Relaxed structures: Cc Cu2SnS3(010) on P63/mmc BN(0001)

2 cells of Cu2SnS3(010) on 15 of BN(0001), with [001] along [5-4-10]; the film is strained by +0.1% and −1.7% in the plane and +0.8% along its normal. The learned potential PET-MAD placed the film on the substrate, for up to three pairs of terminations. DFT then relaxed up to 6 Å on each side of the interface, with the rest of the substrate held and the rest of the film rigid, and the same atoms of each slab alone.

The interface (90 B, 32 Cu, 90 N, 48 S and 16 Sn atoms), relaxed in r2SCAN+rVV10:
276
Lattice="-1.2511 6.5011 0 -12.5114 0 0 0 0 56" pbc="T T F"
N -11.244 0.723 7.355
N -8.742 0.723 7.355
N -6.239 0.723 7.355
N -3.737 0.723 7.355
N -1.235 0.723 7.355
B -12.495 1.445 7.355
B -9.992 1.445 7.355
B -7.49 1.445 7.355
B -4.988 1.445 7.355
B -2.486 1.445 7.355
N -12.495 2.89 7.355
N -9.993 2.89 7.355
N -7.49 2.89 7.355
N -4.988 2.89 7.355
N -2.486 2.89 7.355
B -11.244 3.612 7.355
B -8.741 3.612 7.355
B -6.239 3.612 7.355
B -3.737 3.612 7.355
B -1.234 3.612 7.355
N -11.244 5.057 7.355
N -8.742 5.057 7.355
N -6.239 5.057 7.355
N -3.737 5.057 7.355
N -1.235 5.057 7.355
B -12.495 5.779 7.355
B -9.992 5.779 7.355
B -7.49 5.779 7.355
B -4.988 5.779 7.355
B -2.486 5.779 7.355
B -11.27 0.713 10.678
B -8.768 0.713 10.678
B -6.265 0.713 10.678
B -3.763 0.713 10.678
B -1.261 0.713 10.678
N -12.521 1.436 10.678
N -10.019 1.436 10.678
N -7.517 1.436 10.678
N -5.014 1.436 10.678
N -2.512 1.436 10.678
B -12.521 2.88 10.678
B -10.019 2.88 10.678
B -7.516 2.88 10.678
B -5.014 2.88 10.678
B -2.512 2.88 10.678
N -11.27 3.603 10.678
N -8.768 3.603 10.678
N -6.266 3.603 10.678
N -3.763 3.603 10.678
N -1.261 3.603 10.678
B -11.27 5.047 10.678
B -8.768 5.047 10.678
B -6.265 5.047 10.678
B -3.763 5.047 10.678
B -1.261 5.047 10.678
N -12.521 5.77 10.678
N -10.019 5.77 10.678
N -7.517 5.77 10.678
N -5.014 5.77 10.678
N -2.512 5.77 10.678
N -11.26 0.722 14.047
N -8.758 0.722 14.047
N -6.256 0.722 14.047
N -3.753 0.722 14.047
N -1.251 0.722 14.047
B -12.511 1.445 14.047
B -10.009 1.445 14.047
B -7.507 1.445 14.047
B -5.005 1.445 14.047
B -2.502 1.445 14.047
N -12.511 2.889 14.047
N -10.009 2.889 14.047
N -7.507 2.889 14.047
N -5.005 2.889 14.047
N -2.502 2.889 14.047
B -11.26 3.612 14.047
B -8.758 3.612 14.047
B -6.256 3.612 14.047
B -3.753 3.612 14.047
B -1.251 3.612 14.047
N -11.26 5.056 14.047
N -8.758 5.056 14.047
N -6.256 5.056 14.047
N -3.753 5.056 14.047
N -1.251 5.056 14.047
B -12.511 5.779 14.047
B -10.009 5.779 14.047
B -7.507 5.779 14.047
B -5.005 5.779 14.047
B -2.502 5.779 14.047
B -11.26 0.722 17.283
B -8.758 0.722 17.283
B -6.256 0.722 17.283
B -3.753 0.722 17.283
B -1.251 0.722 17.283
N -12.511 1.445 17.283
N -10.009 1.445 17.283
N -7.507 1.445 17.283
N -5.005 1.445 17.283
N -2.502 1.445 17.283
B -12.511 2.889 17.283
B -10.009 2.889 17.283
B -7.507 2.889 17.283
B -5.005 2.889 17.283
B -2.502 2.889 17.283
N -11.26 3.612 17.283
N -8.758 3.612 17.283
N -6.256 3.612 17.283
N -3.753 3.612 17.283
N -1.251 3.612 17.283
B -11.26 5.056 17.283
B -8.758 5.056 17.283
B -6.256 5.056 17.283
B -3.753 5.056 17.283
B -1.251 5.056 17.283
N -12.511 5.779 17.283
N -10.009 5.779 17.283
N -7.507 5.779 17.283
N -5.005 5.779 17.283
N -2.502 5.779 17.283
N -11.282 0.717 20.617
N -8.78 0.717 20.619
N -6.277 0.716 20.615
N -3.775 0.716 20.613
N -1.273 0.717 20.613
B -12.533 1.439 20.616
B -10.031 1.439 20.619
B -7.529 1.439 20.616
B -5.027 1.439 20.613
B -2.524 1.439 20.613
N -12.533 2.884 20.617
N -10.031 2.884 20.62
N -7.529 2.883 20.616
N -5.027 2.883 20.611
N -2.524 2.884 20.613
B -11.282 3.606 20.618
B -8.78 3.606 20.618
B -6.278 3.606 20.614
B -3.775 3.606 20.612
B -1.273 3.606 20.615
N -11.282 5.051 20.619
N -8.779 5.051 20.617
N -6.277 5.05 20.613
N -3.774 5.051 20.612
N -1.273 5.051 20.615
B -12.533 5.774 20.617
B -10.03 5.773 20.618
B -7.528 5.773 20.615
B -5.026 5.773 20.612
B -2.524 5.773 20.613
B -11.311 0.716 23.931
B -6.308 0.715 23.933
B -3.806 0.715 23.916
B -1.301 0.716 23.933
N -12.561 1.438 23.924
N -10.06 1.439 23.941
N -5.056 1.438 23.923
N -2.555 1.438 23.919
B -10.056 2.88 23.948
B -7.557 2.884 23.94
B -5.055 2.885 23.921
B -2.554 2.885 23.92
N -8.809 3.605 23.931
N -6.307 3.605 23.921
N -3.803 3.605 23.9
N -1.302 3.605 23.944
B -6.31 5.048 23.924
B -3.803 5.048 23.93
B -1.302 5.05 23.936
B -11.313 5.054 23.946
B -8.807 5.051 23.932
N -12.563 5.772 23.916
N -10.06 5.772 23.949
N -7.558 5.774 23.912
N -5.056 5.771 23.938
N -2.554 5.772 23.942
B -8.809 0.717 23.954
N -7.558 1.439 23.96
B -12.566 2.879 23.956
N -11.311 3.606 23.987
S -4.781 3.128 27.245
S -8.081 4.642 27.239
S -11.69 6.376 27.225
Sn -3.613 0.994 27.328
S -1.216 1.417 27.254
Sn -10.462 4.319 27.432
Cu -6.883 2.887 27.838
Cu -1.281 6.154 27.84
S -7.68 1.205 29.089
Cu -0.802 2.557 29.144
S -2.055 4.463 29.091
Cu -7.669 5.8 29.131
Cu -9.967 0.922 29.18
Cu -4.344 4.185 29.194
S -11.076 2.892 29.324
S -5.443 6.154 29.327
Sn -6.992 2.462 31.015
Sn -1.365 5.716 31.016
S -1.436 1.342 31.051
S -4.651 2.962 31.12
S -8.316 4.585 31.051
S -11.534 6.214 31.118
Cu -3.7 0.896 31.162
Cu -10.583 4.146 31.161
Cu -9.955 0.867 33.035
Cu -4.325 4.117 33.035
S -7.695 1.318 33.135
S -10.902 2.946 33.071
S -2.065 4.569 33.135
S -5.272 6.196 33.071
Sn -0.731 2.457 33.168
Sn -7.612 5.708 33.168
S -4.818 2.834 34.854
S -11.699 6.084 34.854
Cu -3.63 0.896 34.969
Cu -7.069 2.524 34.997
Cu -10.511 4.147 34.969
Cu -1.439 5.775 34.997
S -1.378 1.209 35.111
S -8.259 4.46 35.111
Sn -9.802 0.832 36.796
S -11.138 2.944 36.831
Sn -4.172 4.082 36.796
S -5.508 6.195 36.831
S -7.462 1.321 36.892
Cu -0.887 2.494 36.929
S -1.832 4.572 36.892
Cu -7.768 5.744 36.929
Cu -7.14 2.492 38.816
Cu -1.51 5.742 38.816
Sn -3.545 0.832 38.949
S -1.206 1.321 38.852
S -4.88 2.943 38.915
Sn -10.427 4.082 38.949
S -8.087 4.571 38.852
S -11.761 6.194 38.915
S -7.633 1.208 40.634
S -2.003 4.459 40.634
Cu -0.814 2.522 40.749
Cu -7.696 5.772 40.749
Cu -9.884 0.899 40.777
Cu -4.254 4.149 40.777
S -11.074 2.834 40.891
S -5.444 6.085 40.891
S -1.442 1.319 42.612
Sn -6.987 2.457 42.577
S -8.323 4.57 42.612
Sn -1.357 5.708 42.577
Cu -3.702 0.868 42.71
S -4.647 2.946 42.673
Cu -10.583 4.119 42.71
S -11.528 6.197 42.673
Cu -9.96 0.869 44.607
S -10.908 2.951 44.624
Cu -4.33 4.12 44.607
S -5.278 6.201 44.624
S -7.687 1.321 44.688
Sn -0.732 2.446 44.72
S -2.057 4.572 44.688
Sn -7.614 5.696 44.72
S -4.813 2.802 46.409
S -11.694 6.053 46.409
Cu -3.698 0.791 46.622
S -1.402 1.187 46.642
Cu -7.07 2.482 46.628
Cu -10.579 4.042 46.622
S -8.283 4.438 46.642
Cu -1.44 5.733 46.628
Cu -0.638 2.87 47.895
Cu -7.52 6.121 47.895
Sn -9.788 1.134 48.099
Sn -4.158 4.385 48.099
S -7.47 1.357 48.568
S -11.072 3.061 48.628
S -1.84 4.607 48.568
S -5.442 6.311 48.628

The strained slab of Cc Cu2SnS3(010) alone (32 Cu, 48 S and 16 Sn atoms), relaxed in r2SCAN+rVV10:
96
Lattice="-1.2511 6.5011 0 -12.5114 0 0 0 0 34.56" pbc="T T F"
S -1.188 1.4 6.515
S -4.843 3.115 6.465
S -8.082 4.641 6.517
S -11.696 6.39 6.494
Sn -10.366 4.538 7.131
Cu -6.898 2.918 7.225
Cu -1.25 6.188 7.229
Sn -3.442 1.376 7.26
Cu -9.971 0.888 8.503
S -7.678 1.247 8.485
Cu -0.86 2.537 8.466
Cu -4.311 4.077 8.468
S -2.035 4.512 8.48
Cu -7.725 5.795 8.458
S -11.094 2.889 8.71
S -5.452 6.106 8.69
S -1.425 1.372 10.439
Sn -6.979 2.497 10.408
S -8.299 4.622 10.432
Sn -1.353 5.753 10.413
Cu -3.702 0.907 10.504
S -4.641 3.009 10.499
Cu -10.574 4.183 10.533
S -11.528 6.266 10.497
Cu -9.948 0.922 12.424
Cu -4.318 4.172 12.424
S -7.688 1.373 12.523
S -10.895 3.001 12.46
S -2.058 4.624 12.523
S -5.264 6.251 12.46
Sn -0.723 2.512 12.557
Sn -7.604 5.763 12.557
S -4.81 2.889 14.242
S -11.692 6.139 14.242
Cu -3.622 0.951 14.357
Cu -7.061 2.579 14.385
Cu -10.503 4.202 14.357
Cu -1.431 5.83 14.385
S -1.37 1.264 14.499
S -8.251 4.515 14.499
Sn -9.795 0.887 16.184
S -11.13 3 16.22
Sn -4.165 4.138 16.184
S -5.5 6.25 16.22
S -7.455 1.376 16.281
Cu -0.879 2.549 16.318
S -1.824 4.627 16.281
Cu -7.76 5.799 16.318
S -1.198 1.376 18.241
Cu -7.133 2.547 18.204
S -8.079 4.626 18.241
Cu -1.502 5.798 18.204
Sn -3.538 0.887 18.337
S -4.873 2.999 18.304
Sn -10.419 4.138 18.337
S -11.754 6.249 18.304
S -7.625 1.264 20.023
S -1.995 4.514 20.023
Cu -0.807 2.577 20.138
Cu -7.688 5.827 20.138
Cu -9.876 0.954 20.166
Cu -4.246 4.205 20.166
S -11.066 2.889 20.28
S -5.436 6.14 20.28
S -1.434 1.374 22
Sn -6.98 2.512 21.965
S -8.316 4.625 22
Sn -1.349 5.763 21.965
Cu -3.694 0.924 22.098
S -4.639 3.002 22.061
Cu -10.575 4.174 22.098
S -11.521 6.252 22.061
Cu -9.953 0.924 23.995
S -10.901 3.006 24.012
Cu -4.322 4.175 23.995
S -5.271 6.256 24.012
S -7.679 1.376 24.077
Sn -0.725 2.501 24.109
S -2.049 4.627 24.077
Sn -7.606 5.752 24.109
S -4.805 2.857 25.797
S -11.686 6.108 25.797
Cu -3.69 0.846 26.01
S -1.395 1.242 26.031
Cu -7.063 2.537 26.016
Cu -10.571 4.097 26.01
S -8.276 4.493 26.031
Cu -1.433 5.788 26.016
Cu -0.631 2.925 27.284
Cu -7.512 6.176 27.284
Sn -9.781 1.189 27.488
Sn -4.151 4.44 27.488
S -7.463 1.412 27.957
S -11.065 3.116 28.016
S -1.832 4.662 27.957
S -5.434 6.367 28.016

The interface (90 B, 32 Cu, 90 N, 48 S and 16 Sn atoms), relaxed in r2SCAN+rVV10:
276
Lattice="-1.2511 6.5011 0 -12.5114 0 0 0 0 57.6" pbc="T T F"
N -11.244 0.723 7.213
N -8.742 0.723 7.213
N -6.239 0.723 7.213
N -3.737 0.723 7.213
N -1.235 0.723 7.213
B -12.495 1.445 7.213
B -9.992 1.445 7.213
B -7.49 1.445 7.213
B -4.988 1.445 7.213
B -2.486 1.445 7.213
N -12.495 2.89 7.213
N -9.993 2.89 7.213
N -7.49 2.89 7.213
N -4.988 2.89 7.213
N -2.486 2.89 7.213
B -11.244 3.612 7.213
B -8.741 3.612 7.213
B -6.239 3.612 7.213
B -3.737 3.612 7.213
B -1.234 3.612 7.213
N -11.244 5.057 7.213
N -8.742 5.057 7.213
N -6.239 5.057 7.213
N -3.737 5.057 7.213
N -1.235 5.057 7.213
B -12.495 5.779 7.213
B -9.992 5.779 7.213
B -7.49 5.779 7.213
B -4.988 5.779 7.213
B -2.486 5.779 7.213
B -11.27 0.713 10.536
B -8.768 0.713 10.536
B -6.265 0.713 10.536
B -3.763 0.713 10.536
B -1.261 0.713 10.536
N -12.521 1.436 10.536
N -10.019 1.436 10.536
N -7.517 1.436 10.536
N -5.014 1.436 10.536
N -2.512 1.436 10.536
B -12.521 2.88 10.536
B -10.019 2.88 10.536
B -7.516 2.88 10.536
B -5.014 2.88 10.536
B -2.512 2.88 10.536
N -11.27 3.603 10.536
N -8.768 3.603 10.536
N -6.266 3.603 10.536
N -3.763 3.603 10.536
N -1.261 3.603 10.536
B -11.27 5.047 10.536
B -8.768 5.047 10.536
B -6.265 5.047 10.536
B -3.763 5.047 10.536
B -1.261 5.047 10.536
N -12.521 5.77 10.536
N -10.019 5.77 10.536
N -7.517 5.77 10.536
N -5.014 5.77 10.536
N -2.512 5.77 10.536
N -11.26 0.722 13.905
N -8.758 0.722 13.905
N -6.256 0.722 13.905
N -3.753 0.722 13.905
N -1.251 0.722 13.905
B -12.511 1.445 13.905
B -10.009 1.445 13.905
B -7.507 1.445 13.905
B -5.005 1.445 13.905
B -2.502 1.445 13.905
N -12.511 2.889 13.905
N -10.009 2.889 13.905
N -7.507 2.889 13.905
N -5.005 2.889 13.905
N -2.502 2.889 13.905
B -11.26 3.612 13.905
B -8.758 3.612 13.905
B -6.256 3.612 13.905
B -3.753 3.612 13.905
B -1.251 3.612 13.905
N -11.26 5.056 13.905
N -8.758 5.056 13.905
N -6.256 5.056 13.905
N -3.753 5.056 13.905
N -1.251 5.056 13.905
B -12.511 5.779 13.905
B -10.009 5.779 13.905
B -7.507 5.779 13.905
B -5.005 5.779 13.905
B -2.502 5.779 13.905
B -11.26 0.722 17.14
B -8.758 0.722 17.14
B -6.256 0.722 17.14
B -3.753 0.722 17.14
B -1.251 0.722 17.14
N -12.511 1.445 17.14
N -10.009 1.445 17.14
N -7.507 1.445 17.14
N -5.005 1.445 17.14
N -2.502 1.445 17.14
B -12.511 2.889 17.14
B -10.009 2.889 17.14
B -7.507 2.889 17.14
B -5.005 2.889 17.14
B -2.502 2.889 17.14
N -11.26 3.612 17.14
N -8.758 3.612 17.14
N -6.256 3.612 17.14
N -3.753 3.612 17.14
N -1.251 3.612 17.14
B -11.26 5.056 17.14
B -8.758 5.056 17.14
B -6.256 5.056 17.14
B -3.753 5.056 17.14
B -1.251 5.056 17.14
N -12.511 5.779 17.14
N -10.009 5.779 17.14
N -7.507 5.779 17.14
N -5.005 5.779 17.14
N -2.502 5.779 17.14
N -11.257 0.737 20.423
N -8.755 0.739 20.435
N -6.253 0.738 20.441
N -3.751 0.738 20.427
N -1.248 0.737 20.416
B -12.508 1.46 20.418
B -10.007 1.461 20.429
B -7.504 1.461 20.44
B -5.002 1.461 20.435
B -2.499 1.46 20.421
N -12.508 2.905 20.419
N -10.006 2.905 20.43
N -7.504 2.906 20.441
N -5.002 2.905 20.435
N -2.499 2.905 20.419
B -11.257 3.627 20.424
B -8.755 3.628 20.437
B -6.253 3.628 20.439
B -3.75 3.627 20.426
B -1.248 3.627 20.417
N -11.257 5.072 20.425
N -8.755 5.073 20.437
N -6.253 5.072 20.439
N -3.751 5.072 20.424
N -1.249 5.072 20.418
B -12.509 5.794 20.421
B -10.007 5.795 20.433
B -7.504 5.795 20.439
B -5.002 5.795 20.431
B -2.5 5.794 20.419
N -2.503 1.475 23.611
B -11.261 0.752 23.712
B -8.758 0.752 23.721
B -6.254 0.752 23.744
B -3.755 0.75 23.672
B -1.252 0.751 23.664
N -12.513 1.474 23.7
N -10.01 1.474 23.723
N -5.004 1.474 23.715
B -12.511 2.919 23.69
B -10.008 2.919 23.696
B -7.508 2.918 23.734
B -5.005 2.919 23.726
B -2.503 2.92 23.665
N -11.261 3.641 23.678
N -8.756 3.639 23.683
N -3.754 3.641 23.703
N -1.252 3.641 23.696
B -11.262 5.085 23.685
B -8.759 5.083 23.7
B -6.255 5.085 23.738
B -3.754 5.086 23.701
B -1.252 5.087 23.701
N -12.512 5.808 23.707
N -10.009 5.808 23.679
N -7.508 5.807 23.75
N -5.005 5.808 23.704
N -2.503 5.808 23.689
N -7.506 1.472 23.755
N -6.256 3.641 23.754
S -2.837 1.283 26.566
S -9.922 4.779 26.634
Cu -8.156 5.577 27.443
Cu -1.193 2.196 27.491
Sn -3.331 0.398 28.67
S -9.061 1.502 28.741
Sn -10.231 3.692 28.677
S -3.437 4.691 28.766
S -6.962 6.471 28.938
S -12.599 3.229 28.963
Cu -6.949 1.734 29.409
Cu -1.333 4.989 29.43
Cu -0.611 2.057 30.838
Cu -7.489 5.306 30.825
S -12.091 0.022 30.895
Sn -9.724 0.446 30.889
S -2.82 1.513 30.882
S -6.466 3.266 30.891
Sn -4.096 3.664 30.911
S -9.705 4.788 30.884
S -5.661 0.054 32.633
S -12.54 3.309 32.636
Cu -6.854 1.972 32.729
Cu -1.223 5.222 32.729
Cu -3.414 0.344 32.757
Cu -10.296 3.594 32.757
S -9.105 1.659 32.872
S -3.475 4.91 32.872
Sn -0.681 2.036 34.557
S -6.226 3.174 34.592
Sn -7.562 5.287 34.557
S -13.107 6.425 34.592
Cu -9.596 0.374 34.69
S -3.021 1.547 34.653
Cu -3.966 3.625 34.69
S -9.902 4.797 34.653
Cu -3.343 0.376 36.576
S -9.277 1.548 36.613
Cu -10.224 3.627 36.576
S -3.647 4.798 36.613
Sn -6.937 2.036 36.71
S -12.484 3.175 36.676
Sn -1.307 5.287 36.71
S -6.854 6.426 36.676
S -2.85 1.659 38.395
S -9.731 4.91 38.395
Cu -9.668 0.347 38.51
Cu -0.599 1.969 38.538
Cu -4.038 3.597 38.51
Cu -7.48 5.22 38.538
S -11.92 0.034 38.652
S -6.29 3.284 38.652
Sn -3.496 0.411 40.337
Sn -10.377 3.661 40.337
S -9.041 1.549 40.372
S -12.717 3.172 40.433
S -3.411 4.799 40.372
S -7.087 6.423 40.433
Cu -6.781 2 40.471
Cu -1.151 5.25 40.471
Cu -0.528 2.001 42.357
S -6.462 3.173 42.393
Cu -7.409 5.252 42.357
S -13.343 6.423 42.393
Sn -9.752 0.411 42.49
S -2.788 1.55 42.457
Sn -4.122 3.661 42.49
S -9.669 4.8 42.457
S -5.665 0.034 44.176
S -12.546 3.285 44.176
Cu -3.414 0.344 44.319
Cu -6.854 1.972 44.291
Cu -10.296 3.594 44.319
Cu -1.223 5.222 44.291
S -9.105 1.659 44.433
S -3.475 4.91 44.433
S -3.025 1.639 46.145
Sn -0.662 2.035 46.133
S -9.906 4.889 46.145
Sn -7.543 5.285 46.133
Cu -9.696 0.413 46.227
S -6.279 3.127 46.203
Cu -4.066 3.664 46.227
S -13.16 6.377 46.203
Cu -3.567 0.126 47.625
Cu -10.448 3.377 47.625
S -9.191 1.615 48.102
S -3.561 4.866 48.102
S -12.536 3.044 48.286
S -6.906 6.295 48.286
Sn -6.808 1.992 48.44
Sn -1.178 5.242 48.44
Cu -10.299 0.536 49.544
Cu -4.669 3.786 49.544
S -6.246 2.837 50.551
S -13.127 6.088 50.551

The strained slab of Cc Cu2SnS3(010) alone (32 Cu, 48 S and 16 Sn atoms), relaxed in r2SCAN+rVV10:
96
Lattice="-1.2511 6.5011 0 -12.5114 0 0 0 0 38.4" pbc="T T F"
S -2.799 1.24 7.153
S -9.709 4.518 7.165
Cu -1.235 2.188 8.186
Cu -8.122 5.445 8.181
Sn -3.338 0.403 9.276
Sn -10.226 3.655 9.282
S -9.075 1.447 9.438
S -3.446 4.691 9.439
S -12.609 3.245 9.626
S -6.975 6.497 9.615
Cu -6.98 1.748 10.11
Cu -1.353 5.001 10.111
S -2.839 1.498 11.52
Cu -0.631 2.061 11.511
S -9.718 4.752 11.52
Cu -7.508 5.316 11.501
S -12.105 0.028 11.578
Sn -9.732 0.411 11.581
S -6.476 3.279 11.577
Sn -4.103 3.659 11.582
S -5.669 0.054 13.305
S -12.549 3.306 13.307
Cu -3.422 0.339 13.429
Cu -6.861 1.967 13.4
Cu -10.303 3.59 13.429
Cu -1.231 5.218 13.4
S -9.113 1.654 13.543
S -3.483 4.905 13.543
Sn -0.688 2.031 15.228
Sn -7.569 5.282 15.228
S -3.028 1.542 15.324
S -6.234 3.169 15.263
S -9.909 4.793 15.324
S -13.115 6.42 15.263
Cu -9.604 0.369 15.361
Cu -3.974 3.62 15.361
Cu -3.35 0.371 17.247
Cu -10.231 3.622 17.247
S -9.285 1.543 17.284
S -12.491 3.17 17.347
S -3.654 4.793 17.284
S -6.861 6.421 17.347
Sn -6.945 2.031 17.381
Sn -1.315 5.282 17.381
S -2.857 1.655 19.066
S -9.739 4.905 19.066
Cu -9.676 0.342 19.181
Cu -0.606 1.964 19.209
Cu -4.046 3.592 19.181
Cu -7.488 5.215 19.209
S -11.928 0.029 19.323
S -6.298 3.28 19.323
Sn -3.503 0.406 21.008
S -9.049 1.544 21.044
Sn -10.384 3.656 21.008
S -3.418 4.795 21.044
Cu -6.789 1.995 21.142
S -12.725 3.167 21.105
Cu -1.158 5.245 21.142
S -7.094 6.418 21.105
Cu -0.535 1.996 23.028
Cu -7.416 5.247 23.028
S -2.795 1.545 23.128
S -6.47 3.168 23.064
S -9.676 4.795 23.128
S -13.351 6.418 23.064
Sn -9.76 0.406 23.161
Sn -4.13 3.657 23.161
S -5.672 0.029 24.847
S -12.554 3.28 24.847
Cu -3.422 0.339 24.99
Cu -6.861 1.967 24.962
Cu -10.303 3.59 24.99
Cu -1.231 5.218 24.962
S -9.113 1.654 25.104
S -3.483 4.905 25.104
S -3.032 1.634 26.816
Sn -0.669 2.03 26.804
S -9.913 4.884 26.816
Sn -7.551 5.281 26.804
Cu -9.704 0.409 26.899
S -6.286 3.122 26.874
Cu -4.074 3.659 26.899
S -13.167 6.372 26.874
Cu -3.574 0.122 28.296
Cu -10.455 3.372 28.296
S -9.198 1.61 28.773
S -3.568 4.861 28.773
S -12.543 3.04 28.957
S -6.913 6.29 28.957
Sn -6.815 1.987 29.111
Sn -1.185 5.237 29.111
Cu -10.306 0.531 30.215
Cu -4.676 3.781 30.215
S -6.253 2.832 31.222
S -13.135 6.083 31.222
